Relaxed structures: Fm-3m LiH(100) on R3m InGaZnO4(11-20)

12 cells of LiH(100) on 2 of InGaZnO4(11-20), with [011] along [1-10-1]; the film is strained by +4.5% and −1.5% in the plane and −0.5% along its normal. The learned potential PET-MAD placed the film on the substrate, for up to three pairs of terminations. DFT then relaxed up to 6 Å on each side of the interface, with the rest of the substrate held and the rest of the film rigid, and the same atoms of each slab alone.

The interface (22 Ga, 108 H, 22 In, 108 Li, 88 O and 22 Zn atoms), relaxed in r2SCAN+rVV10:
370
Lattice="1.911 8.5737 0 -11.4659 0 0 0 0 48" pbc="T T F"
O -7.577 4.18 6.629
O -1.844 4.18 6.629
O -5.42 2.14 6.739
O 0.313 2.14 6.739
O -7.63 7.833 6.659
O -1.897 7.833 6.659
O -9.683 5.733 6.772
O -3.95 5.733 6.772
In -9.531 3.436 6.886
In -3.798 3.436 6.886
Ga -7.837 6.018 6.9
Ga -2.104 6.018 6.9
Zn -11.1 0.28 6.998
Zn -5.367 0.28 6.998
O -8.553 2 8.299
O -2.82 2 8.299
In -6.665 3.05 8.3
In -0.932 3.05 8.3
O -4.706 8.067 8.267
O 1.027 8.067 8.267
Zn -6.638 8.566 8.281
Zn -0.905 8.566 8.281
O -6.696 6.097 8.444
Ga -4.809 6.088 8.381
O -0.963 6.097 8.444
Ga 0.924 6.088 8.381
O -4.853 4.138 8.613
O 0.88 4.138 8.613
O -5.755 1.94 10.029
O -0.022 1.94 10.029
O -7.678 4.095 10.023
O -1.945 4.095 10.023
O -9.55 6.177 10.038
O -3.817 6.177 10.038
O -7.597 8.072 9.993
O -1.864 8.072 9.993
Zn -9.534 8.552 10.05
Zn -3.801 8.552 10.05
In -9.554 2.963 10.056
In -3.821 2.963 10.056
Ga -7.65 6.053 10.06
Ga -1.917 6.053 10.06
Zn -8.599 0.006 11.686
Zn -2.867 0.006 11.686
O -8.599 1.974 11.686
O -2.867 1.974 11.686
In -6.688 3.033 11.686
In -0.956 3.033 11.686
O -10.51 4.107 11.686
O -4.777 4.107 11.686
O -6.688 6.074 11.686
Ga -4.777 6.055 11.686
O -0.956 6.074 11.686
Ga 0.956 6.055 11.686
O -4.777 8.024 11.686
O 0.956 8.024 11.686
Zn -5.733 0.006 13.341
Zn 0 0.006 13.341
O -5.733 1.974 13.341
O 0 1.974 13.341
In -9.555 3.033 13.341
In -3.822 3.033 13.341
O -7.644 4.107 13.341
O -1.911 4.107 13.341
O -9.555 6.074 13.341
Ga -7.644 6.055 13.341
O -3.822 6.074 13.341
Ga -1.911 6.055 13.341
O -7.644 8.024 13.341
O -1.911 8.024 13.341
Zn -8.599 0.006 14.996
Zn -2.867 0.006 14.996
O -8.599 1.974 14.996
O -2.867 1.974 14.996
In -6.688 3.033 14.996
In -0.956 3.033 14.996
O -10.51 4.107 14.996
O -4.777 4.107 14.996
O -6.688 6.074 14.996
Ga -4.777 6.055 14.996
O -0.956 6.074 14.996
Ga 0.956 6.055 14.996
O -4.777 8.024 14.996
O 0.956 8.024 14.996
Zn -5.733 0.006 16.651
Zn 0 0.006 16.651
O -5.733 1.974 16.651
O 0 1.974 16.651
In -9.555 3.033 16.651
In -3.822 3.033 16.651
O -7.644 4.107 16.651
O -1.911 4.107 16.651
O -9.555 6.074 16.651
Ga -7.644 6.055 16.651
O -3.822 6.074 16.651
Ga -1.911 6.055 16.651
O -7.644 8.024 16.651
O -1.911 8.024 16.651
Zn -8.599 0.006 18.305
Zn -2.867 0.006 18.305
O -8.599 1.974 18.305
O -2.867 1.974 18.305
In -6.688 3.033 18.305
In -0.956 3.033 18.305
O -10.51 4.107 18.305
O -4.777 4.107 18.305
O -6.688 6.074 18.305
Ga -4.777 6.055 18.305
O -0.956 6.074 18.305
Ga 0.956 6.055 18.305
O -4.777 8.024 18.305
O 0.956 8.024 18.305
Zn -5.697 0.02 19.896
Zn 0.008 0.076 19.893
O -7.671 4.09 19.948
Ga -7.689 6.049 19.901
O -3.805 6.12 19.935
O -5.746 1.973 19.969
O 0.012 2.027 19.987
In -3.807 3.001 19.951
In -9.559 3.057 19.962
O -1.902 4.087 19.983
O -9.585 6.034 19.968
Ga -1.903 6.047 19.971
O -7.66 8.042 19.955
O -1.893 8.056 19.962
O -4.812 4.129 21.455
O -6.683 6.065 21.477
O 0.903 8.073 21.461
Zn -2.861 0.046 21.64
O -8.551 1.968 21.643
Ga -4.79 6.074 21.578
O -1.011 6.092 21.622
Ga 0.867 6.095 21.629
O -4.706 8.046 21.616
Zn -6.615 8.566 21.578
O -2.88 2.039 21.721
In -0.945 3.027 21.737
In -6.684 3.109 21.661
O -10.5 4.123 21.693
Zn -5.447 0.329 22.881
Zn -9.326 8.458 22.941
Ga -7.78 6.058 23.025
O 0.129 1.766 23.192
In -9.569 2.977 23.207
In -3.796 3.398 23.196
O -4.027 5.811 23.245
O -9.609 6.399 23.203
O -5.593 2.153 23.253
O -7.733 4.224 23.256
O -1.794 4.201 23.34
Ga -2.145 6.08 23.313
O -7.389 7.889 23.278
O -1.93 7.967 23.252
Li -8.627 0.039 24.944
H -9.475 2.763 24.999
H -2.316 6.202 25.047
H -3.738 3.306 25.055
Li -4.695 5.718 25.081
Li -1.316 7.923 25.128
Li -0.041 1.372 25.176
Li -5.472 2.316 25.222
Li -7.716 3.793 25.209
Li -9.93 6.729 25.232
Li -1.476 4.517 25.283
H -1.549 0.216 25.364
H -7.101 1.395 25.517
H 0.006 5.654 25.523
H -4.356 0.779 25.648
H -6.172 4.663 25.559
H -5.541 7.276 25.603
H -8.389 8.009 25.649
Li -2.539 1.84 25.673
H -0.786 2.925 25.744
H -8.82 5.229 25.715
Li -10.503 4.179 25.822
Li -4.138 8.479 25.813
Li -7.264 6.29 25.902
Li -1.459 0.068 27.469
Li -4.233 0.83 27.549
Li -7.027 1.633 27.505
H -2.566 1.924 27.528
H -5.244 2.641 27.473
H -7.942 3.349 27.505
Li -6.183 4.407 27.497
H -1.888 4.747 27.458
H -4.504 5.483 27.499
Li -0.203 5.913 27.473
H -1.267 7.605 27.478
Li -8.364 8.112 27.523
H 0.202 1.234 27.558
Li -0.823 2.955 27.567
Li -3.569 3.715 27.61
H 0.895 4.014 27.612
Li -8.924 5.168 27.626
Li -2.872 6.493 27.617
H 1.456 6.938 27.579
Li -5.616 7.305 27.634
H -3.96 8.3 27.597
H -8.592 0.518 27.657
Li -9.588 2.249 27.698
H -7.24 6.227 27.665
H -1.502 0.138 29.529
H -4.2 0.844 29.53
H -6.896 1.578 29.547
Li -2.523 1.897 29.541
Li -5.247 2.628 29.535
H -0.857 2.993 29.545
H -3.552 3.7 29.525
H -6.242 4.413 29.535
Li -1.857 4.762 29.547
H -0.216 5.844 29.528
H -2.904 6.544 29.534
Li 1.463 6.938 29.531
Li -1.236 7.631 29.532
Li -8.578 0.493 29.567
Li 0.172 1.194 29.557
H -9.606 2.293 29.577
Li -7.915 3.366 29.559
Li 0.827 4.079 29.562
H -8.955 5.137 29.562
Li -4.589 5.489 29.556
Li -7.293 6.226 29.567
H -5.607 7.273 29.571
H -8.342 8.006 29.573
Li -3.96 8.367 29.557
Li -1.483 0.135 31.539
H -8.57 0.492 31.539
Li -4.19 0.849 31.539
H 0.189 1.206 31.539
Li -6.898 1.564 31.539
H -2.518 1.921 31.539
Li -9.605 2.278 31.539
H -5.225 2.635 31.539
Li -0.846 2.993 31.539
H -7.933 3.35 31.539
Li -3.553 3.707 31.539
H 0.826 4.064 31.539
Li -6.261 4.422 31.539
H -1.881 4.779 31.539
Li -8.968 5.136 31.539
H -4.588 5.493 31.539
Li -0.209 5.851 31.539
H -7.296 6.208 31.539
Li -2.916 6.565 31.539
H 1.463 6.922 31.539
Li -5.624 7.279 31.539
H -1.244 7.637 31.539
Li -8.331 7.994 31.539
H -3.952 8.351 31.539
H -1.483 0.135 33.523
Li -8.57 0.492 33.523
H -4.19 0.849 33.523
Li 0.189 1.206 33.523
H -6.898 1.564 33.523
Li -2.518 1.921 33.523
H -9.605 2.278 33.523
Li -5.225 2.635 33.523
H -0.846 2.993 33.523
Li -7.933 3.35 33.523
H -3.553 3.707 33.523
Li 0.826 4.064 33.523
H -6.261 4.422 33.523
Li -1.881 4.779 33.523
H -8.968 5.136 33.523
Li -4.588 5.493 33.523
H -0.209 5.851 33.523
Li -7.296 6.208 33.523
H -2.916 6.565 33.523
Li 1.463 6.922 33.523
H -5.624 7.279 33.523
Li -1.244 7.637 33.523
H -8.331 7.994 33.523
Li -3.952 8.351 33.523
Li -1.483 0.135 35.508
H -8.57 0.492 35.508
Li -4.19 0.849 35.508
H 0.189 1.206 35.508
Li -6.898 1.564 35.508
H -2.518 1.921 35.508
Li -9.605 2.278 35.508
H -5.225 2.635 35.508
Li -0.846 2.993 35.508
H -7.933 3.35 35.508
Li -3.553 3.707 35.508
H 0.826 4.064 35.508
Li -6.261 4.422 35.508
H -1.881 4.779 35.508
Li -8.968 5.136 35.508
H -4.588 5.493 35.508
Li -0.209 5.851 35.508
H -7.296 6.208 35.508
Li -2.916 6.565 35.508
H 1.463 6.922 35.508
Li -5.624 7.279 35.508
H -1.244 7.637 35.508
Li -8.331 7.994 35.508
H -3.952 8.351 35.508
H -1.483 0.135 37.492
Li -8.57 0.492 37.492
H -4.19 0.849 37.492
Li 0.189 1.206 37.492
H -6.898 1.564 37.492
Li -2.518 1.921 37.492
H -9.605 2.278 37.492
Li -5.225 2.635 37.492
H -0.846 2.993 37.492
Li -7.933 3.35 37.492
H -3.553 3.707 37.492
Li 0.826 4.064 37.492
H -6.261 4.422 37.492
Li -1.881 4.779 37.492
H -8.968 5.136 37.492
Li -4.588 5.493 37.492
H -0.209 5.851 37.492
Li -7.296 6.208 37.492
H -2.916 6.565 37.492
Li 1.463 6.922 37.492
H -5.624 7.279 37.492
Li -1.244 7.637 37.492
H -8.331 7.994 37.492
Li -3.952 8.351 37.492
Li -1.485 0.136 39.463
H -8.569 0.494 39.458
Li -4.192 0.851 39.463
H 0.19 1.209 39.458
Li -6.899 1.565 39.463
H -2.518 1.923 39.458
Li -9.607 2.28 39.463
H -5.225 2.638 39.458
Li -0.848 2.994 39.463
H -7.932 3.352 39.458
Li -3.555 3.708 39.463
H 0.827 4.066 39.458
Li -6.263 4.423 39.463
H -1.881 4.781 39.458
Li -8.97 5.138 39.463
H -4.588 5.495 39.458
Li -0.211 5.852 39.463
H -7.295 6.21 39.458
Li -2.918 6.566 39.463
H 1.464 6.924 39.458
Li -5.625 7.281 39.463
H -1.244 7.639 39.458
Li -8.333 7.995 39.463
H -3.951 8.353 39.458
H -1.483 0.139 41.438
Li -8.571 0.492 41.373
H -4.19 0.853 41.438
Li 0.188 1.207 41.373
H -6.897 1.567 41.438
Li -2.519 1.921 41.373
H -9.605 2.282 41.438
Li -5.227 2.636 41.373
H -0.846 2.996 41.438
Li -7.934 3.35 41.373
H -3.553 3.711 41.438
Li 0.825 4.065 41.373
H -6.261 4.425 41.438
Li -1.882 4.779 41.373
H -8.968 5.14 41.438
Li -4.59 5.494 41.373
H -0.209 5.854 41.438
Li -7.297 6.208 41.373
H -2.916 6.569 41.438
Li 1.462 6.923 41.373
H -5.623 7.283 41.438
Li -1.245 7.637 41.373
H -8.331 7.998 41.438
Li -3.953 8.352 41.373

The strained slab of Fm-3m LiH(100) alone (108 H and 108 Li atoms), relaxed in r2SCAN+rVV10:
216
Lattice="1.911 8.5737 0 -11.4659 0 0 0 0 28.8" pbc="T T F"
H -1.508 0.138 6.468
Li -8.594 0.495 6.518
H -4.215 0.853 6.468
Li 0.165 1.209 6.518
H -6.923 1.567 6.468
Li -2.543 1.923 6.518
H -9.63 2.282 6.468
Li -5.25 2.638 6.518
H -0.871 2.996 6.468
Li -7.957 3.353 6.518
H -3.578 3.711 6.468
Li 0.801 4.067 6.518
H -6.286 4.425 6.468
Li -1.906 4.781 6.518
H -8.993 5.14 6.468
Li -4.613 5.496 6.518
H -0.234 5.854 6.468
Li -7.32 6.21 6.518
H -2.941 6.569 6.468
Li 1.438 6.925 6.518
H -5.649 7.283 6.468
Li -1.269 7.639 6.518
H -8.356 7.997 6.468
Li -3.976 8.354 6.518
Li -1.508 0.137 8.45
H -8.594 0.495 8.456
Li -4.215 0.852 8.45
H 0.165 1.209 8.456
Li -6.922 1.566 8.45
H -2.543 1.924 8.456
Li -9.63 2.281 8.45
H -5.25 2.638 8.456
Li -0.871 2.995 8.45
H -7.957 3.353 8.456
Li -3.578 3.71 8.45
H 0.801 4.067 8.456
Li -6.285 4.424 8.45
H -1.906 4.782 8.456
Li -8.993 5.139 8.45
H -4.613 5.496 8.456
Li -0.234 5.853 8.45
H -7.32 6.211 8.456
Li -2.941 6.567 8.45
H 1.439 6.925 8.456
Li -5.648 7.282 8.45
H -1.269 7.639 8.456
Li -8.356 7.997 8.45
H -3.976 8.354 8.456
H -1.507 0.137 10.429
Li -8.594 0.493 10.428
H -4.214 0.851 10.429
Li 0.165 1.208 10.428
H -6.921 1.566 10.429
Li -2.542 1.923 10.428
H -9.629 2.28 10.429
Li -5.25 2.637 10.428
H -0.87 2.995 10.429
Li -7.957 3.351 10.428
H -3.577 3.709 10.429
Li 0.802 4.066 10.428
H -6.285 4.424 10.429
Li -1.905 4.78 10.428
H -8.992 5.138 10.429
Li -4.613 5.495 10.428
H -0.233 5.853 10.429
Li -7.32 6.209 10.428
H -2.94 6.567 10.429
Li 1.439 6.924 10.428
H -5.647 7.282 10.429
Li -1.269 7.638 10.428
H -8.355 7.996 10.429
Li -3.976 8.353 10.428
Li -1.507 0.136 12.4
H -8.593 0.493 12.4
Li -4.214 0.85 12.4
H 0.166 1.207 12.4
Li -6.921 1.565 12.4
H -2.542 1.922 12.4
Li -9.628 2.279 12.4
H -5.249 2.636 12.4
Li -0.87 2.994 12.4
H -7.956 3.351 12.4
Li -3.577 3.708 12.4
H 0.802 4.065 12.4
Li -6.284 4.422 12.4
H -1.905 4.78 12.4
Li -8.991 5.137 12.4
H -4.612 5.494 12.4
Li -0.233 5.851 12.4
H -7.319 6.209 12.4
Li -2.94 6.566 12.4
H 1.44 6.923 12.4
Li -5.647 7.28 12.4
H -1.268 7.638 12.4
Li -8.354 7.995 12.4
H -3.975 8.352 12.4
H -1.507 0.136 14.384
Li -8.593 0.493 14.384
H -4.214 0.85 14.384
Li 0.166 1.207 14.384
H -6.921 1.565 14.384
Li -2.542 1.922 14.384
H -9.628 2.279 14.384
Li -5.249 2.636 14.384
H -0.87 2.994 14.384
Li -7.956 3.351 14.384
H -3.577 3.708 14.384
Li 0.802 4.065 14.384
H -6.284 4.422 14.384
Li -1.905 4.78 14.384
H -8.991 5.137 14.384
Li -4.612 5.494 14.384
H -0.233 5.851 14.384
Li -7.319 6.209 14.384
H -2.94 6.566 14.384
Li 1.44 6.923 14.384
H -5.647 7.28 14.384
Li -1.268 7.638 14.384
H -8.354 7.995 14.384
Li -3.975 8.352 14.384
Li -1.507 0.136 16.369
H -8.593 0.493 16.369
Li -4.214 0.85 16.369
H 0.166 1.207 16.369
Li -6.921 1.565 16.369
H -2.542 1.922 16.369
Li -9.628 2.279 16.369
H -5.249 2.636 16.369
Li -0.87 2.994 16.369
H -7.956 3.351 16.369
Li -3.577 3.708 16.369
H 0.802 4.065 16.369
Li -6.284 4.422 16.369
H -1.905 4.78 16.369
Li -8.991 5.137 16.369
H -4.612 5.494 16.369
Li -0.233 5.851 16.369
H -7.319 6.209 16.369
Li -2.94 6.566 16.369
H 1.44 6.923 16.369
Li -5.647 7.28 16.369
H -1.268 7.638 16.369
Li -8.354 7.995 16.369
H -3.975 8.352 16.369
H -1.507 0.136 18.353
Li -8.593 0.493 18.353
H -4.214 0.85 18.353
Li 0.166 1.207 18.353
H -6.921 1.565 18.353
Li -2.542 1.922 18.353
H -9.628 2.279 18.353
Li -5.249 2.636 18.353
H -0.87 2.994 18.353
Li -7.956 3.351 18.353
H -3.577 3.708 18.353
Li 0.802 4.065 18.353
H -6.284 4.422 18.353
Li -1.905 4.78 18.353
H -8.991 5.137 18.353
Li -4.612 5.494 18.353
H -0.233 5.851 18.353
Li -7.319 6.209 18.353
H -2.94 6.566 18.353
Li 1.44 6.923 18.353
H -5.647 7.28 18.353
Li -1.268 7.638 18.353
H -8.354 7.995 18.353
Li -3.975 8.352 18.353
Li -1.508 0.137 20.324
H -8.593 0.495 20.319
Li -4.216 0.851 20.324
H 0.166 1.209 20.319
Li -6.923 1.566 20.324
H -2.541 1.924 20.319
Li -9.63 2.28 20.324
H -5.248 2.638 20.319
Li -0.871 2.995 20.324
H -7.956 3.353 20.319
Li -3.579 3.709 20.324
H 0.803 4.067 20.319
Li -6.286 4.424 20.324
H -1.904 4.782 20.319
Li -8.993 5.138 20.324
H -4.611 5.496 20.319
Li -0.234 5.853 20.324
H -7.319 6.211 20.319
Li -2.942 6.567 20.324
H 1.44 6.925 20.319
Li -5.649 7.282 20.324
H -1.267 7.64 20.319
Li -8.356 7.996 20.324
H -3.974 8.354 20.319
Li -8.594 0.493 22.234
Li 0.164 1.208 22.234
Li -2.543 1.922 22.234
Li -5.25 2.637 22.234
Li -7.957 3.351 22.234
Li 0.802 4.066 22.234
Li -1.906 4.78 22.234
Li -4.613 5.495 22.234
Li -7.32 6.209 22.234
Li 1.438 6.923 22.234
Li -1.269 7.638 22.234
Li -3.976 8.352 22.234
H -1.506 0.139 22.299
H -4.214 0.854 22.299
H -6.921 1.568 22.299
H -9.628 2.283 22.299
H -0.87 2.997 22.299
H -3.577 3.712 22.299
H -6.284 4.426 22.299
H -8.991 5.141 22.299
H -0.233 5.855 22.299
H -2.94 6.57 22.299
H -5.647 7.284 22.299
H -8.354 7.998 22.299
